Relaxed structures: K2Ga2O2TeS

In K2Ga2O2TeS, every Ga atom was replaced by Al, Sc or In. Each began in the structure of K2Ga2O2TeS, and the atoms and the lattice relaxed within its symmetry.

K2Ga2O2TeS (Pmm2), unstable to distortion according to a learned potential, relaxed in r2SCAN (VASP):
{"group": "Pmm2", "cell": {"a": 3.343, "b": 4.005, "c": 13.772}, "sites": [["Ga", "1a", 0, 0, 0.4619], ["Ga", "1a", 0, 0, 0.9974], ["K", "1d", 0.5, 0.5, 0.2684], ["K", "1d", 0.5, 0.5, 0.8112], ["O", "1c", 0.5, 0, 0.3936], ["O", "1c", 0.5, 0, 0.9264], ["S", "1b", 0, 0.5, 0.0827], ["Te", "1b", 0, 0.5, 0.5884]]}

K2Ga2O2TeS (Pmm2), unstable to distortion according to a learned potential, relaxed in PBEsol (VASP):
{"group": "Pmm2", "cell": {"a": 3.308, "b": 3.991, "c": 13.789}, "sites": [["Ga", "1a", 0, 0, 0.4612], ["Ga", "1a", 0, 0, 0.998], ["K", "1d", 0.5, 0.5, 0.2673], ["K", "1d", 0.5, 0.5, 0.8124], ["O", "1c", 0.5, 0, 0.392], ["O", "1c", 0.5, 0, 0.9254], ["S", "1b", 0, 0.5, 0.0837], ["Te", "1b", 0, 0.5, 0.5899]]}

K2Al2O2TeS (Pmm2), unstable to distortion according to a learned potential, relaxed in PBEsol (VASP):
{"group": "Pmm2", "cell": {"a": 3.251, "b": 3.974, "c": 13.655}, "sites": [["Al", "1a", 0, 0, 0.4586], ["Al", "1a", 0, 0, 0.9956], ["K", "1d", 0.5, 0.5, 0.2646], ["K", "1d", 0.5, 0.5, 0.8116], ["O", "1c", 0.5, 0, 0.3987], ["O", "1c", 0.5, 0, 0.9325], ["S", "1b", 0, 0.5, 0.0805], ["Te", "1b", 0, 0.5, 0.5878]]}

K2Sc2O2TeS (Pmm2), relaxed in PBEsol (VASP):
{"group": "Pmm2", "cell": {"a": 3.58, "b": 4.672, "c": 12.081}, "sites": [["K", "1d", 0.5, 0.5, 0.2752], ["K", "1d", 0.5, 0.5, 0.8249], ["O", "1c", 0.5, 0, 0.3878], ["O", "1c", 0.5, 0, 0.926], ["S", "1b", 0, 0.5, 0.0716], ["Sc", "1a", 0, 0, 0.4614], ["Sc", "1a", 0, 0, 0.9989], ["Te", "1b", 0, 0.5, 0.584]]}

K2In2O2TeS (Pmm2), unstable to distortion according to a learned potential, relaxed in PBEsol (VASP):
{"group": "Pmm2", "cell": {"a": 3.574, "b": 4.214, "c": 13.927}, "sites": [["In", "1a", 0, 0, 0.4645], ["In", "1a", 0, 0, 0.9978], ["K", "1d", 0.5, 0.5, 0.2696], ["K", "1d", 0.5, 0.5, 0.811], ["O", "1c", 0.5, 0, 0.3839], ["O", "1c", 0.5, 0, 0.9153], ["S", "1b", 0, 0.5, 0.0919], ["Te", "1b", 0, 0.5, 0.5959]]}

K2Sc2O2TeS (Pmm2), held on the lattice of K2Ga2O2TeS, relaxed in r2SCAN (VASP):
{"group": "Pmm2", "cell": {"a": 3.344, "b": 4.005, "c": 13.772}, "sites": [["K", "1d", 0.5, 0.5, 0.2677], ["K", "1d", 0.5, 0.5, 0.8032], ["O", "1c", 0.5, 0, 0.3866], ["O", "1c", 0.5, 0, 0.9191], ["S", "1b", 0, 0.5, 0.0935], ["Sc", "1a", 0, 0, 0.4626], ["Sc", "1a", 0, 0, 0.9961], ["Te", "1b", 0, 0.5, 0.6009]]}

K2Sc2O2TeS (Pmm2), held on the lattice of K2Ga2O2TeS, relaxed in PBEsol (VASP):
{"group": "Pmm2", "cell": {"a": 3.308, "b": 3.991, "c": 13.79}, "sites": [["K", "1d", 0.5, 0.5, 0.2668], ["K", "1d", 0.5, 0.5, 0.805], ["O", "1c", 0.5, 0, 0.3851], ["O", "1c", 0.5, 0, 0.9195], ["S", "1b", 0, 0.5, 0.0936], ["Sc", "1a", 0, 0, 0.461], ["Sc", "1a", 0, 0, 0.997], ["Te", "1b", 0, 0.5, 0.6018]]}
